Relaxed structures from a DFT study of Cr on Ga's site at the As core of the 30° Shockley partial in GaAs (F-43m)

They can include metastable forms and reference structures, such as a clean host or a free molecule. Learned potentials proposed many of the starting structures, and made any amorphous part.

The defect in the dipole's cell (As288CrGa287, net moment 3 μB), relaxed in r2SCAN:
576
Lattice="21.4436 -19.6645 0.9696 20.3312 19.6645 -0.8532 0 0 16.0337" pbc="T T T"
As 12.494 9.406 -0.357
Ga 28.723 10.226 -0.289
As 17.195 6.133 -0.181
As 24.152 6.121 -0.151
Ga 26.458 6.936 -0.205
As 19.488 9.393 -0.162
As 26.427 9.388 -0.21
Ga 14.83 10.215 -0.231
Ga 21.805 10.204 -0.157
As 14.856 12.676 -0.203
Ga 24.115 13.47 -0.151
As 21.913 2.85 -0.071
Ga 17.259 3.682 -0.116
Ga 24.218 3.669 -0.097
Ga 19.517 6.94 -0.149
As 21.805 12.658 -0.122
Ga 17.189 13.488 -0.13
As 24.133 15.922 -0.077
Ga 15.212 0.418 0.045
Ga 22.024 0.398 0.045
As 17.254 15.943 -0.043
Ga 19.586 16.777 -0.017
As 12.964 -0.453 0.112
Ga 26.86 -2.859 0.238
Ga 12.983 -2.913 0.268
As 29.295 -6.94 0.406
As 10.754 -3.892 0.448
As 31.643 -3.586 0.397
Ga 10.728 -6.302 0.46
Ga 31.623 -6.069 0.498
As 8.391 -7.005 0.591
Ga 6.103 -2.937 0.677
Ga 34 -2.808 0.863
As 6.215 -0.491 0.851
Ga 3.973 0.42 0.999
As 41.227 -0.424 1.107
Ga 38.937 0.413 1.166
As 4.237 2.869 1.224
As 34.164 -0.366 1.284
Ga 6.612 3.623 1.334
As 6.65 6.104 1.399
Ga 34.489 3.748 1.507
As 34.527 6.19 1.535
As 9.539 -0.579 1.594
Ga 8.984 6.922 1.567
Ga 11.328 10.252 1.621
As 11.417 2.812 1.699
As 32.19 2.994 1.675
As 13.688 6.132 1.725
Ga 29.909 6.997 1.671
As 29.892 9.437 1.691
Ga 13.738 3.675 1.804
As 27.623 6.134 1.79
Ga 16.018 6.946 1.809
As 16.001 9.402 1.787
As 22.964 9.39 1.843
Ga 18.328 10.213 1.84
Ga 25.274 10.205 1.803
As 25.268 12.657 1.834
As 18.432 2.858 1.912
As 25.382 2.855 1.911
Ga 20.746 3.671 1.921
Ga 27.679 3.678 1.85
As 20.681 6.124 1.863
Ga 22.994 6.937 1.854
As 18.341 12.67 1.876
Ga 20.662 13.488 1.894
As 23.218 -0.421 2.048
As 30.042 -0.409 1.955
Ga 11.739 0.39 2.037
Ga 25.519 0.402 2.009
As 20.713 15.944 1.979
Ga 23.03 16.779 1.962
As 16.271 -0.413 2.106
Ga 18.572 0.409 2.066
As 18.733 -16.788 2.213
Ga 21.046 -15.958 2.184
As 21.042 -3.686 2.188
Ga 16.404 -2.867 2.209
Ga 23.355 -2.872 2.192
As 21.109 -13.503 2.257
Ga 16.499 -12.669 2.313
Ga 23.43 -12.686 2.271
As 16.502 -10.219 2.333
As 23.451 -10.229 2.295
Ga 18.811 -9.405 2.292
Ga 25.777 -9.418 2.341
As 18.789 -6.952 2.271
As 25.769 -6.96 2.31
Ga 14.154 -6.153 2.343
Ga 21.101 -6.138 2.258
As 14.111 -3.699 2.292
As 28.052 -3.68 2.286
Ga 30.373 -2.822 2.322
Ga 28.093 -6.136 2.381
Ga 9.544 -2.96 2.358
Ga 32.17 0.654 2.378
As 30.45 -10.263 2.49
Ga 11.876 -9.437 2.462
As 11.86 -6.993 2.485
As 32.793 -6.935 2.538
Ga 7.238 -6.187 2.613
As 7.247 -3.74 2.656
Ga 35.135 -6.15 2.759
As 35.191 -3.692 2.845
Cr 7.558 0.367 2.764
Ga 37.548 -2.89 2.939
As 2.846 -0.423 2.989
Ga 0.559 0.422 3.038
As 37.792 -0.436 3.151
Ga 35.509 0.367 3.248
As 7.8 2.776 3.376
As 35.618 2.856 3.461
Ga 10.164 3.588 3.637
As 10.165 6.076 3.605
Ga 33.379 6.99 3.559
Ga 31.084 3.846 3.689
As 31.051 6.261 3.678
Ga 12.496 6.932 3.706
As 12.494 9.408 3.654
Ga 28.737 10.227 3.715
As 14.924 2.857 3.849
As 28.842 2.86 3.842
As 17.191 6.127 3.829
Ga 26.466 6.948 3.8
As 19.492 9.396 3.846
As 26.434 9.4 3.796
Ga 14.828 10.221 3.78
As 14.847 12.684 3.808
As 21.918 2.853 3.935
Ga 17.252 3.672 3.896
Ga 24.22 3.67 3.909
As 24.16 6.125 3.855
Ga 19.514 6.94 3.86
Ga 21.811 10.214 3.851
As 21.822 12.672 3.885
Ga 17.18 13.489 3.883
Ga 24.137 13.497 3.855
As 24.191 15.96 3.931
Ga 22.06 0.402 4.042
Ga 28.913 0.379 3.98
As 17.235 15.945 3.976
Ga 19.564 16.777 3.997
As 19.764 -0.417 4.06
As 26.627 -0.423 4.057
Ga 15.039 0.411 4.073
As 22.188 -16.782 4.182
Ga 17.579 -15.963 4.234
Ga 24.52 -15.957 4.199
As 17.575 -3.689 4.21
As 24.531 -3.694 4.22
Ga 19.877 -2.869 4.182
As 12.707 -0.432 4.168
As 17.641 -13.504 4.3
As 24.587 -13.5 4.278
Ga 19.951 -12.683 4.269
Ga 26.921 -12.691 4.345
As 19.966 -10.227 4.293
Ga 15.35 -9.41 4.348
Ga 22.283 -9.411 4.294
As 15.327 -6.961 4.332
As 22.266 -6.957 4.272
Ga 17.63 -6.141 4.276
Ga 24.587 -6.147 4.298
Ga 12.93 -2.879 4.283
Ga 26.849 -2.867 4.254
As 13.05 -10.239 4.432
As 26.953 -10.228 4.359
As 29.299 -6.934 4.412
As 31.66 -3.583 4.401
Ga 29.286 -9.408 4.466
Ga 10.665 -6.123 4.469
Ga 31.629 -6.066 4.503
As 10.62 -3.638 4.461
As 8.384 -6.988 4.598
Ga 6.17 -2.834 4.705
As 6.372 -0.352 4.823
Ga 34.04 -2.845 4.856
Ga 32.255 0.649 4.862
Ga 4.052 0.436 4.985
As 41.158 -0.422 5.133
Ga 38.869 0.416 5.206
As 4.246 2.891 5.228
As 34.379 -0.431 5.278
Ga 6.603 3.709 5.304
As 6.643 6.161 5.395
Ga 34.511 3.752 5.485
As 34.536 6.193 5.542
As 32.229 2.974 5.638
Ga 8.989 6.935 5.57
Ga 11.329 10.259 5.63
As 11.389 2.796 5.727
As 13.68 6.118 5.741
Ga 29.904 7.005 5.708
As 29.891 9.443 5.709
Ga 13.726 3.655 5.822
Ga 27.671 3.682 5.828
As 27.618 6.138 5.798
Ga 16.012 6.938 5.817
As 15.999 9.397 5.793
Ga 18.327 10.209 5.847
Ga 25.271 10.201 5.812
As 25.259 12.652 5.847
As 30.243 -0.352 5.949
As 18.438 2.858 5.917
As 25.376 2.854 5.92
Ga 20.75 3.67 5.928
As 20.683 6.123 5.87
Ga 22.995 6.935 5.858
As 22.962 9.388 5.85
As 18.344 12.665 5.88
Ga 20.664 13.488 5.897
As 16.293 -0.419 6.047
Ga 18.587 0.408 6.035
Ga 25.483 0.401 6.047
As 20.717 15.944 5.977
Ga 23.032 16.785 5.952
As 23.192 -0.424 6.074
As 18.717 -16.786 6.225
Ga 21.033 -15.954 6.195
As 21.039 -3.688 6.202
Ga 16.406 -2.871 6.2
Ga 23.351 -2.874 6.204
As 21.103 -13.499 6.267
Ga 16.505 -12.666 6.319
Ga 23.424 -12.677 6.28
As 16.505 -10.217 6.344
As 23.451 -10.221 6.303
Ga 18.813 -9.405 6.302
As 18.788 -6.952 6.284
As 25.777 -6.95 6.318
Ga 14.159 -6.159 6.336
Ga 21.1 -6.14 6.27
As 14.113 -3.707 6.267
As 28.076 -3.66 6.29
Ga 30.401 -2.784 6.321
Ga 11.61 0.389 6.252
Ga 11.876 -9.438 6.432
Ga 25.778 -9.409 6.351
As 11.861 -6.995 6.418
Ga 28.105 -6.122 6.388
As 30.452 -10.254 6.498
As 32.791 -6.93 6.55
Ga 7.225 -6.196 6.62
Ga 9.519 -2.992 6.599
As 7.218 -3.75 6.691
Ga 35.131 -6.146 6.779
As 35.176 -3.687 6.881
As 2.845 -0.413 6.947
Ga 37.527 -2.876 6.961
Ga 0.564 0.426 7.01
Ga 7.312 0.45 6.96
As 9.493 -0.6 7.238
As 37.708 -0.417 7.206
Ga 35.412 0.445 7.337
As 7.753 2.861 7.325
As 35.6 2.903 7.482
Ga 10.145 3.606 7.644
As 10.155 6.086 7.615
Ga 33.373 6.993 7.564
Ga 31.086 3.727 7.675
As 31.071 6.179 7.675
Ga 12.488 6.937 7.714
As 12.495 9.41 7.661
Ga 28.722 10.228 7.722
As 28.814 2.884 7.84
As 17.197 6.134 7.836
Ga 26.458 6.936 7.81
As 26.427 9.388 7.805
Ga 14.83 10.217 7.787
As 14.856 12.678 7.814
Ga 29 0.439 7.913
As 14.95 2.854 7.855
As 21.914 2.85 7.945
Ga 17.263 3.683 7.901
Ga 24.219 3.669 7.919
As 24.152 6.122 7.865
Ga 19.518 6.942 7.867
As 19.49 9.395 7.855
Ga 21.807 10.208 7.859
As 21.806 12.662 7.895
Ga 17.188 13.488 7.887
Ga 24.116 13.48 7.865
As 24.137 15.934 7.94
As 26.7 -0.411 8.034
As 17.251 15.944 7.973
Ga 19.581 16.779 8
As 12.961 -0.456 8.134
As 19.722 -0.417 8.075
Ga 15.208 0.414 8.058
Ga 22.025 0.398 8.06
As 22.188 -16.779 8.184
Ga 24.516 -15.946 8.2
As 17.56 -3.686 8.218
As 24.541 -3.686 8.227
Ga 19.865 -2.868 8.191
Ga 17.579 -15.957 8.251
As 17.639 -13.5 8.312
As 24.585 -13.492 8.285
Ga 19.951 -12.681 8.28
As 19.97 -10.225 8.303
Ga 22.286 -9.409 8.305
As 15.313 -6.96 8.341
As 22.272 -6.954 8.28
Ga 17.62 -6.14 8.285
Ga 24.593 -6.141 8.306
Ga 12.985 -2.917 8.287
Ga 26.861 -2.859 8.255
Ga 26.918 -12.684 8.359
As 13.03 -10.221 8.436
As 26.951 -10.223 8.371
Ga 15.339 -9.412 8.356
As 29.295 -6.934 8.423
As 31.644 -3.584 8.414
Ga 29.285 -9.408 8.475
Ga 10.728 -6.302 8.47
Ga 31.624 -6.065 8.515
As 10.753 -3.892 8.464
As 8.39 -7 8.598
Ga 6.1 -2.896 8.725
Ga 34.001 -2.806 8.881
As 6.13 -0.424 8.893
Ga 3.895 0.448 9.004
As 41.212 -0.423 9.131
Ga 38.927 0.414 9.187
As 4.217 2.89 9.237
As 34.168 -0.364 9.302
Ga 6.58 3.692 9.315
As 6.636 6.149 9.407
Ga 34.49 3.748 9.524
As 34.527 6.191 9.552
Ga 8.982 6.933 9.584
Ga 11.329 10.257 9.639
As 11.428 2.812 9.705
As 32.191 2.994 9.692
As 13.69 6.132 9.742
Ga 29.909 6.994 9.684
As 29.892 9.433 9.701
As 9.576 -0.62 9.767
Ga 13.744 3.676 9.818
As 27.622 6.133 9.806
Ga 16.018 6.947 9.825
As 16.002 9.403 9.804
Ga 25.272 10.2 9.819
As 25.264 12.651 9.848
As 18.435 2.857 9.928
As 25.382 2.854 9.927
Ga 20.747 3.67 9.938
Ga 27.679 3.676 9.866
As 20.681 6.123 9.88
Ga 22.993 6.935 9.87
As 22.962 9.388 9.859
Ga 18.327 10.213 9.857
As 18.34 12.67 9.893
Ga 20.66 13.487 9.91
As 30.044 -0.408 9.972
Ga 25.518 0.401 10.026
As 20.709 15.942 9.995
Ga 23.024 16.774 9.974
As 16.279 -0.416 10.116
As 23.217 -0.422 10.064
Ga 11.762 0.395 10.07
Ga 18.576 0.408 10.079
As 18.728 -16.787 10.232
Ga 21.039 -15.955 10.203
As 21.042 -3.686 10.205
Ga 16.41 -2.869 10.223
Ga 23.355 -2.873 10.209
As 21.105 -13.5 10.276
Ga 16.499 -12.669 10.33
Ga 23.424 -12.68 10.293
As 16.503 -10.219 10.349
As 23.449 -10.225 10.315
Ga 18.812 -9.406 10.309
As 18.789 -6.953 10.288
As 25.768 -6.956 10.33
Ga 21.102 -6.139 10.275
As 14.119 -3.707 10.304
As 28.052 -3.679 10.304
Ga 30.373 -2.821 10.34
Ga 25.774 -9.411 10.363
Ga 14.158 -6.161 10.357
Ga 28.094 -6.134 10.4
Ga 9.554 -3.012 10.397
Ga 32.172 0.654 10.397
As 30.45 -10.255 10.508
Ga 11.878 -9.446 10.473
As 11.865 -7.006 10.491
As 32.794 -6.932 10.556
Ga 7.235 -6.204 10.621
As 7.251 -3.76 10.669
Ga 35.136 -6.148 10.777
Ga 7.493 0.416 10.764
As 35.192 -3.69 10.863
Ga 37.547 -2.888 10.958
As 2.822 -0.426 11.006
Ga 0.543 0.423 11.063
As 37.793 -0.436 11.176
Ga 35.51 0.368 11.271
As 7.798 2.825 11.301
As 35.617 2.857 11.48
Ga 10.173 3.587 11.634
As 10.165 6.073 11.618
Ga 33.379 6.99 11.576
Ga 31.083 3.847 11.706
As 31.05 6.262 11.694
Ga 12.493 6.933 11.72
As 12.495 9.408 11.67
Ga 28.738 10.215 11.727
As 17.191 6.126 11.845
Ga 26.465 6.945 11.816
As 26.432 9.395 11.812
Ga 14.827 10.222 11.796
As 14.848 12.684 11.825
As 14.93 2.855 11.863
As 28.841 2.86 11.859
Ga 17.255 3.672 11.912
Ga 24.22 3.668 11.926
As 24.159 6.122 11.871
Ga 19.513 6.938 11.877
As 19.49 9.393 11.862
Ga 21.808 10.208 11.868
As 21.817 12.665 11.901
Ga 17.18 13.489 11.901
Ga 24.131 13.482 11.871
As 24.181 15.941 11.943
Ga 28.912 0.379 11.997
As 21.917 2.852 11.952
As 17.236 15.945 11.994
Ga 19.565 16.776 12.015
As 19.764 -0.418 12.077
As 26.626 -0.423 12.074
Ga 15.065 0.41 12.088
Ga 22.06 0.401 12.058
As 22.183 -16.781 12.2
Ga 24.513 -15.952 12.218
As 17.577 -3.69 12.227
As 24.531 -3.694 12.239
Ga 19.878 -2.87 12.199
As 12.749 -0.442 12.179
Ga 17.578 -15.963 12.254
As 17.64 -13.504 12.319
As 24.585 -13.497 12.299
Ga 19.95 -12.683 12.289
As 19.965 -10.226 12.313
Ga 22.282 -9.411 12.315
As 15.327 -6.964 12.349
As 22.266 -6.957 12.291
Ga 17.631 -6.142 12.293
Ga 24.587 -6.147 12.319
Ga 12.946 -2.892 12.296
Ga 26.848 -2.867 12.272
Ga 26.918 -12.687 12.37
As 13.049 -10.24 12.449
As 26.952 -10.225 12.381
Ga 15.349 -9.412 12.365
As 29.299 -6.933 12.431
As 31.66 -3.583 12.419
Ga 29.286 -9.407 12.485
Ga 10.678 -6.159 12.481
Ga 31.629 -6.066 12.521
As 10.648 -3.687 12.474
As 8.388 -7.005 12.605
Ga 6.168 -2.908 12.72
As 6.402 -0.446 12.814
Ga 34.04 -2.844 12.874
Ga 32.254 0.65 12.881
Ga 4.087 0.412 12.963
As 41.165 -0.425 13.164
Ga 38.874 0.416 13.233
As 4.253 2.868 13.233
As 34.378 -0.431 13.298
Ga 6.604 3.665 13.31
As 6.651 6.129 13.401
Ga 34.51 3.753 13.504
As 34.534 6.194 13.561
Ga 8.989 6.926 13.585
Ga 11.328 10.256 13.646
As 11.392 2.789 13.732
As 32.227 2.976 13.656
Ga 29.903 7.005 13.726
As 29.889 9.442 13.728
Ga 13.725 3.654 13.832
Ga 27.67 3.682 13.845
As 13.679 6.116 13.754
As 27.617 6.138 13.815
Ga 16.01 6.938 13.833
As 15.999 9.396 13.81
Ga 25.269 10.192 13.828
As 18.437 2.857 13.934
As 25.375 2.854 13.937
Ga 20.749 3.669 13.945
As 20.681 6.121 13.887
Ga 22.994 6.932 13.875
As 22.96 9.383 13.867
Ga 18.326 10.208 13.863
As 25.257 12.64 13.862
As 18.345 12.665 13.897
Ga 20.665 13.486 13.914
As 30.241 -0.352 13.966
As 20.72 15.942 13.993
Ga 23.039 16.777 13.967
As 16.301 -0.42 14.069
As 23.191 -0.424 14.092
Ga 18.593 0.408 14.055
Ga 25.481 0.401 14.065
As 18.719 -16.786 14.245
Ga 21.036 -15.957 14.216
As 21.038 -3.687 14.221
Ga 16.41 -2.872 14.219
Ga 23.35 -2.874 14.222
Ga 11.645 0.381 14.234
As 21.104 -13.501 14.287
Ga 16.504 -12.665 14.338
Ga 23.426 -12.681 14.303
As 23.452 -10.225 14.324
Ga 18.811 -9.404 14.321
As 18.787 -6.952 14.303
As 25.777 -6.955 14.339
Ga 21.098 -6.139 14.288
As 14.12 -3.71 14.287
As 28.075 -3.661 14.308
Ga 30.401 -2.785 14.338
As 16.503 -10.216 14.363
Ga 25.781 -9.416 14.375
As 11.864 -7.003 14.443
Ga 14.16 -6.162 14.354
Ga 28.104 -6.123 14.406
As 30.452 -10.261 14.514
Ga 11.876 -9.444 14.454
As 32.79 -6.933 14.566
Ga 7.232 -6.233 14.634
Ga 9.535 -3.043 14.584
As 7.234 -3.8 14.698
Ga 35.13 -6.147 14.796
As 35.176 -3.688 14.899
Ga 7.364 0.404 14.931
Ga 37.528 -2.878 14.978
As 2.9 -0.423 14.958
Ga 0.603 0.419 15.03
As 9.542 -0.646 15.128
As 37.707 -0.418 15.226
As 7.764 2.824 15.333
Ga 35.411 0.445 15.356
As 35.601 2.902 15.5
As 10.155 6.075 15.63
Ga 33.371 6.995 15.584
Ga 10.151 3.591 15.658
Ga 31.085 3.728 15.693
As 31.07 6.181 15.694
Ga 12.487 6.932 15.729
Ga 28.999 0.44 15.931
As 14.944 2.855 15.872
As 28.813 2.884 15.857
As 19.722 -0.416 16.097
As 26.699 -0.411 16.051
As 22.201 -16.785 16.2
Ga 24.535 -15.967 16.219
As 17.559 -3.684 16.239
As 24.541 -3.686 16.244
Ga 19.864 -2.867 16.21
Ga 17.58 -15.958 16.268
As 17.639 -13.5 16.33
As 24.594 -13.51 16.301
Ga 19.95 -12.682 16.298
As 19.969 -10.226 16.32
Ga 22.285 -9.409 16.322
As 22.272 -6.954 16.298
Ga 17.618 -6.138 16.304
Ga 24.593 -6.141 16.323
Ga 26.933 -12.719 16.378
As 26.957 -10.248 16.39
Ga 15.337 -9.41 16.375
As 15.311 -6.958 16.362
As 13.028 -10.219 16.46
Ga 29.285 -9.415 16.492
